Relaxed surfaces of TiScN2 (Fd-3m)

Miller indices refer to the conventional cell with roughly a = 8.7 Å. A slab's termination, or an adsorbate's site, needn't be the most stable one. Unless it was free, the lattice is the bulk crystal's, which may come from another functional.

A (100) slab (24 N, 12 Sc and 12 Ti atoms), relaxed in r2SCAN:
48
Lattice="6.1533 0 0 0 6.1533 0 0 0 25.8581" pbc="T T F"
N 0.081 0 7.464
N 2.995 0 7.464
Sc 4.615 1.544 7.498
N 0.079 3.077 7.501
N 2.998 3.077 7.501
Sc 4.615 4.61 7.498
Ti 1.538 1.551 7.653
Ti 1.538 4.603 7.653
N 1.538 1.588 9.614
N 1.538 4.565 9.614
Sc 3.101 0 9.687
Sc 6.129 0 9.687
N 4.615 1.591 9.665
Ti 3.119 3.077 9.676
Ti 6.111 3.077 9.676
N 4.615 4.563 9.665
Sc 1.538 1.539 11.84
Ti 4.615 1.544 11.833
N 3.133 3.077 11.811
N 6.097 3.077 11.811
Sc 1.538 4.614 11.84
Ti 4.615 4.609 11.833
N 3.131 0 11.891
N 6.099 0 11.891
Ti 0.006 0 14.025
Ti 3.071 0 14.025
N 1.538 1.482 14.047
N 4.615 1.484 13.967
Sc 0.001 3.077 14.018
Sc 3.076 3.077 14.018
N 1.538 4.672 14.047
N 4.615 4.669 13.967
N 0.052 0 16.193
N 3.024 0 16.193
Ti 1.538 1.496 16.182
Sc 4.615 1.514 16.171
N 0.05 3.077 16.244
N 3.027 3.077 16.244
Sc 4.615 4.64 16.171
Ti 1.538 4.657 16.182
Ti 0.012 3.077 18.205
Ti 3.064 3.077 18.205
Sc 0.005 0 18.36
Sc 3.071 0 18.36
N 1.538 1.617 18.357
N 4.615 1.62 18.394
N 1.538 4.536 18.357
N 4.615 4.534 18.394

A (100) slab (16 N, 8 Sc and 8 Ti atoms), relaxed in RPBE:
32
Lattice="6.2158 0 0 0 6.2158 0 0 0 21.5731" pbc="T T F"
N 0.081 0 7.466
N 3.027 0 7.466
Sc 4.662 1.561 7.51
N 0.08 3.108 7.497
N 3.028 3.108 7.497
Sc 4.662 4.655 7.51
Ti 1.554 1.573 7.67
Ti 1.554 4.643 7.67
N 1.554 1.599 9.623
N 1.554 4.617 9.623
Sc 3.138 0 9.715
Sc 6.186 0 9.715
N 4.662 1.603 9.67
Ti 3.16 3.108 9.73
Ti 6.164 3.108 9.73
N 4.662 4.613 9.67
Ti 4.662 1.606 11.843
Ti 4.662 4.61 11.843
Sc 1.554 1.584 11.858
N 3.157 3.108 11.903
N 6.167 3.108 11.903
Sc 1.554 4.632 11.858
N 3.153 0 11.95
N 6.171 0 11.95
Ti 3.127 0 13.903
Ti 6.197 0 13.903
N 1.554 1.473 14.107
N 4.662 1.474 14.076
Sc 3.115 3.108 14.063
Sc 6.209 3.108 14.063
N 1.554 4.743 14.107
N 4.662 4.742 14.076

A (100) slab with H added as an adsorbate (1 H, 16 N, 8 Sc and 8 Ti atoms), relaxed in RPBE with the first 16 atoms held:
33
Lattice="6.2158 0 0 0 6.2158 0 0 0 21.5731" pbc="T T F"
N 0.081 0 6.216
N 3.027 0 6.216
N 0.08 3.108 6.247
N 3.028 3.108 6.247
Sc 4.662 1.561 6.26
Sc 4.662 4.655 6.26
Ti 1.554 1.573 6.42
Ti 1.554 4.643 6.42
N 1.554 1.599 8.373
N 4.662 1.603 8.42
N 1.554 4.617 8.373
N 4.662 4.613 8.42
Sc 3.138 0 8.465
Sc 6.186 0 8.465
Ti 3.16 3.108 8.48
Ti 6.164 3.108 8.48
Sc 1.554 1.607 10.631
Ti 4.662 1.621 10.618
Sc 1.554 4.609 10.631
Ti 4.662 4.595 10.618
N 3.141 0 10.685
N 6.182 0 10.685
N 3.167 3.108 10.678
N 6.156 3.108 10.678
Ti 3.122 0 12.629
Ti 6.201 0 12.629
N 4.662 1.414 12.701
N 4.662 4.802 12.701
N 1.554 1.476 12.88
N 1.554 4.74 12.88
Sc 3.173 3.108 13.005
Sc 6.151 3.108 13.005
H 4.664 3.108 14.515

A (100) slab with H added as an adsorbate (1 H, 16 N, 8 Sc and 8 Ti atoms), relaxed in RPBE with the first 16 atoms held:
33
Lattice="6.2158 0 0 0 6.2158 0 0 0 21.5731" pbc="T T F"
N 0.081 0 6.216
N 3.027 0 6.216
N 0.08 3.108 6.247
N 3.028 3.108 6.247
Sc 4.662 1.561 6.26
Sc 4.662 4.655 6.26
Ti 1.554 1.573 6.42
Ti 1.554 4.643 6.42
N 1.554 1.599 8.373
N 4.662 1.603 8.42
N 1.554 4.617 8.373
N 4.662 4.613 8.42
Sc 3.138 0 8.465
Sc 6.186 0 8.465
Ti 3.16 3.108 8.48
Ti 6.164 3.108 8.48
Sc 1.554 1.58 10.602
Ti 4.662 1.602 10.574
N 3.148 3.112 10.641
N 6.175 3.112 10.641
Sc 1.554 4.633 10.584
Ti 4.662 4.606 10.581
N 3.148 6.211 10.683
N 6.176 6.211 10.683
Ti 3.206 0.043 12.628
Ti 6.117 0.043 12.628
N 4.662 1.481 12.843
Sc 3.144 3.061 12.786
Sc 6.179 3.061 12.787
N 4.661 4.751 12.849
N 1.554 1.47 12.874
N 1.554 4.722 13.028
H 1.556 4.826 14.058

A (100) slab with H added as an adsorbate (1 H, 16 N, 8 Sc and 8 Ti atoms), relaxed in RPBE with the first 16 atoms held:
33
Lattice="6.2158 0 0 0 6.2158 0 0 0 21.5731" pbc="T T F"
N 0.081 0 6.216
N 3.027 0 6.216
N 0.08 3.108 6.247
N 3.028 3.108 6.247
Sc 4.662 1.561 6.26
Sc 4.662 4.655 6.26
Ti 1.554 1.573 6.42
Ti 1.554 4.643 6.42
N 1.554 1.599 8.373
N 4.662 1.603 8.42
N 1.554 4.617 8.373
N 4.662 4.613 8.42
Sc 3.138 0 8.465
Sc 6.186 0 8.465
Ti 3.16 3.108 8.48
Ti 6.164 3.108 8.48
Sc 1.573 1.562 10.623
Ti 4.632 1.574 10.623
N 6.16 3.108 10.641
Ti 4.632 4.642 10.623
Sc 1.573 4.654 10.623
N 3.154 0 10.669
N 6.156 0 10.702
N 3.155 3.108 10.667
Ti 6.126 0 12.661
N 4.678 1.497 12.782
Sc 0.003 3.108 12.805
N 4.678 4.718 12.782
Ti 2.994 0 12.911
N 1.539 1.472 12.855
Sc 3.14 3.108 12.851
N 1.539 4.743 12.855
H 3.208 0 14.67
